Relaxed structures from a DFT study of one Ru atom on free-standing monolayer 1T-HfS2 with one S vacancy in the upper face

They can include metastable forms and reference structures, such as a clean host or a free molecule. Learned potentials proposed many of the starting structures, and made any amorphous part.

A slab (Hf16RuS31), relaxed in r2SCAN+rVV10:
48
Lattice="14.5334 0 0 -7.2667 12.5863 0 0 0 17" pbc="T T F"
S -0.004 2.211 6.802
S 3.713 2.164 7.117
S 10.812 2.164 7.117
S -5.475 11.427 7.103
S 5.467 11.428 7.103
S 7.262 2.114 7.249
S -1.863 5.25 7.204
S 1.855 5.25 7.204
S -0.004 8.366 7.238
S -1.819 11.519 7.201
S 1.81 11.519 7.201
S 5.463 5.249 7.312
S 9.062 5.249 7.312
S -3.671 8.338 7.267
S 3.663 8.338 7.267
S 7.262 8.33 7.293
Hf 1.732 1.038 8.281
Hf 12.793 1.038 8.281
Hf -0.004 4.117 8.512
Hf 5.42 1.035 8.637
Hf 9.105 1.035 8.637
Hf 7.262 10.42 8.576
Hf -3.634 10.484 8.635
Hf 3.625 10.484 8.635
Hf 3.612 4.136 8.658
Hf 10.913 4.136 8.658
Hf 7.262 4.164 8.748
Hf -1.812 7.313 8.676
Hf 1.804 7.313 8.676
Hf -0.004 10.481 8.652
Hf 5.422 7.305 8.778
Hf 9.103 7.305 8.778
S 3.492 0.034 9.946
S 11.033 0.034 9.946
S 1.731 3.006 10.007
S 12.794 3.006 10.008
S -0.004 6.197 10.049
S 5.408 3.098 10.128
S 9.116 3.098 10.128
S -3.6 6.247 10.147
S 3.591 6.247 10.147
S -1.832 9.442 10.084
S 1.823 9.442 10.084
S -5.485 9.511 10.105
S 5.477 9.511 10.105
S -0.004 12.579 10.069
Ru -0.004 1.163 10.188
S 7.262 6.267 10.198

A slab (Hf16RuS31, net moment 2 μB), relaxed in r2SCAN+rVV10:
48
Lattice="14.5334 0 0 -7.2667 12.5863 0 0 0 17" pbc="T T F"
Ru 3.535 12.582 6.697
S 3.784 2.191 7.222
S 10.801 2.286 7.163
S 7.258 8.207 7.204
S 3.622 8.38 7.343
S 1.636 11.453 7.269
S 5.568 11.57 7.267
S -0.006 2.007 7.441
S 7.257 2.131 7.351
S 1.813 5.237 7.384
S 5.462 5.24 7.386
S -1.823 5.257 7.385
S 9.064 5.268 7.388
S -3.642 8.378 7.397
S -0.026 8.376 7.372
S -1.838 11.548 7.382
S -5.484 11.576 7.394
Hf 2.099 1.198 8.53
Hf 7.233 10.194 8.471
Hf 12.434 1.157 8.559
Hf 9.107 1.007 8.695
Hf 3.64 10.585 8.712
Hf 5.565 1.035 8.837
Hf -0.016 4.199 8.814
Hf 10.867 4.211 8.846
Hf 3.663 4.266 8.835
Hf -1.805 7.342 8.823
Hf 5.386 7.309 8.817
Hf 1.807 7.377 8.782
Hf -3.612 10.497 8.8
Hf 0.032 10.487 8.839
Hf 7.286 4.185 8.869
Hf 9.118 7.288 8.867
S 5.514 9.509 10.118
S 8.967 9.505 10.145
S 3.578 0.058 10.177
S 1.829 3.062 10.172
S 9.085 3.098 10.239
S 12.691 3.072 10.187
S 1.859 9.454 10.224
S 7.308 0 10.269
S 10.956 0.02 10.252
S 5.447 3.141 10.261
S 0.008 6.275 10.252
S 3.62 6.312 10.291
S 7.245 6.309 10.259
S 10.899 6.284 10.303
S -1.845 9.443 10.256

A slab (Hf16RuS31, net moment 2 μB), relaxed in r2SCAN+rVV10:
48
Lattice="14.5334 0 0 -7.2667 12.5863 0 0 0 17" pbc="T T F"
Ru 14.53 0.001 6.924
S -0.002 2.296 6.942
S -5.283 11.44 6.943
S 5.276 11.44 6.942
S 3.757 2.171 7.026
S 10.772 2.171 7.027
S 7.264 8.246 7.026
S 7.264 2.119 7.187
S 5.465 5.235 7.186
S 9.064 5.235 7.187
S -1.857 5.296 7.171
S 1.851 5.296 7.171
S -3.611 8.334 7.171
S 3.605 8.334 7.17
S -0.003 8.392 7.221
S -1.757 11.545 7.171
S 1.75 11.546 7.171
Hf 1.961 1.136 8.284
Hf 12.568 1.134 8.285
Hf 7.263 10.32 8.284
Hf -0.001 4.154 8.509
Hf -3.673 10.51 8.51
Hf 3.668 10.51 8.508
Hf 5.476 1.027 8.606
Hf 9.053 1.027 8.606
Hf 3.627 4.232 8.605
Hf 10.904 4.232 8.606
Hf 5.414 7.329 8.605
Hf 9.114 7.329 8.606
Hf 7.266 4.195 8.682
Hf -1.804 7.352 8.668
Hf 1.799 7.352 8.667
Hf -0.002 10.472 8.668
S 3.525 0.043 9.928
S 11.003 0.042 9.929
S 1.796 3.036 9.928
S 12.732 3.035 9.929
S 5.535 9.512 9.928
S 8.992 9.512 9.929
S 5.424 3.134 10.05
S 7.264 6.321 10.05
S 7.264 0.024 10.076
S 9.104 3.134 10.051
S -0.002 6.242 10.05
S 3.651 6.283 10.075
S 10.877 6.283 10.076
S -1.865 9.467 10.051
S 1.859 9.467 10.05

A slab (Hf16RuS31), relaxed in r2SCAN+rVV10:
48
Lattice="14.5334 0 0 -7.2667 12.5863 0 0 0 17" pbc="T T F"
S 5.351 11.483 6.802
S 0.105 2.138 7.102
S 10.8 2.139 7.117
S 7.25 8.287 7.117
S -5.365 11.613 7.102
S 9.068 5.238 7.249
S -1.803 5.258 7.201
S -3.617 8.4 7.201
S 0.021 8.406 7.237
S 3.649 8.353 7.203
S 1.79 11.574 7.204
S 3.683 2.129 7.295
S 7.253 2.112 7.313
S 1.879 5.244 7.267
S 5.453 5.229 7.313
S -1.788 11.595 7.267
Hf 12.767 0.988 8.28
Hf 7.236 10.566 8.279
Hf 3.701 10.53 8.51
Hf 1.873 1.084 8.577
Hf 0.001 4.204 8.636
Hf 10.924 4.182 8.636
Hf 9.082 7.374 8.636
Hf -3.628 10.49 8.636
Hf 9.143 1.066 8.659
Hf 7.293 4.213 8.748
Hf -1.81 7.348 8.652
Hf 1.837 7.366 8.676
Hf 5.492 7.389 8.659
Hf 0.029 10.498 8.677
Hf 5.493 1.049 8.778
Hf 3.652 4.237 8.778
S 12.755 3.014 9.946
S 8.985 9.543 9.946
S 11.064 0.001 10.007
S 1.899 9.49 10.049
S 5.531 9.585 10.007
S 1.769 3.086 10.106
S 9.144 3.141 10.128
S -3.628 6.299 10.068
S 0.003 6.285 10.084
S 3.653 6.351 10.147
S 7.29 6.353 10.128
S -1.824 9.45 10.084
S -3.712 12.579 10.106
S 0.058 12.578 10.147
S 5.472 3.162 10.198
Ru 6.266 12.011 10.187

A slab (Hf16RuS31, net moment 2 μB), relaxed in r2SCAN+rVV10:
48
Lattice="14.5334 0 0 -7.2667 12.5863 0 0 0 17" pbc="T T F"
S 0.043 2.252 6.909
S -5.298 11.499 6.911
S 10.696 2.211 6.963
S 7.261 8.162 6.964
S 9.009 5.204 7.077
S -1.826 5.282 7.058
S 1.862 5.308 7.126
S -3.607 8.368 7.059
S 0.078 8.438 7.146
S -1.741 11.548 7.127
S 3.561 2.058 7.17
S 7.221 2.078 7.181
S 5.408 5.218 7.181
S 3.676 8.471 7.213
S 1.904 11.538 7.213
S 5.588 11.619 7.319
Hf 12.666 1.391 8.206
Hf 7.535 10.277 8.21
Hf 1.477 0.855 8.511
Hf 0.034 4.273 8.497
Hf 10.852 4.263 8.486
Hf 9.116 7.269 8.488
Hf -1.774 7.369 8.478
Hf -3.551 10.482 8.498
Hf 5.353 1.05 8.574
Hf 9.073 1.067 8.607
Hf 3.584 4.114 8.573
Hf 7.211 4.165 8.608
Hf 5.459 7.326 8.607
Hf 1.877 7.374 8.614
Hf 0.056 10.528 8.615
Hf 3.709 10.534 8.758
Ru 6.563 12.185 9.494
S 1.691 3.042 9.934
S -1.836 3.201 9.886
S -3.609 6.309 9.943
S -5.414 9.399 9.888
S -3.788 12.534 9.934
S 7.251 0.022 10.032
S 11.022 0.151 9.967
S 5.404 3.123 10.046
S 9.104 3.187 10
S -0.005 6.309 9.973
S 3.643 6.272 10.033
S 7.31 6.294 10.001
S -1.807 9.431 9.973
S 5.638 9.474 9.968
S 1.852 9.462 10.091
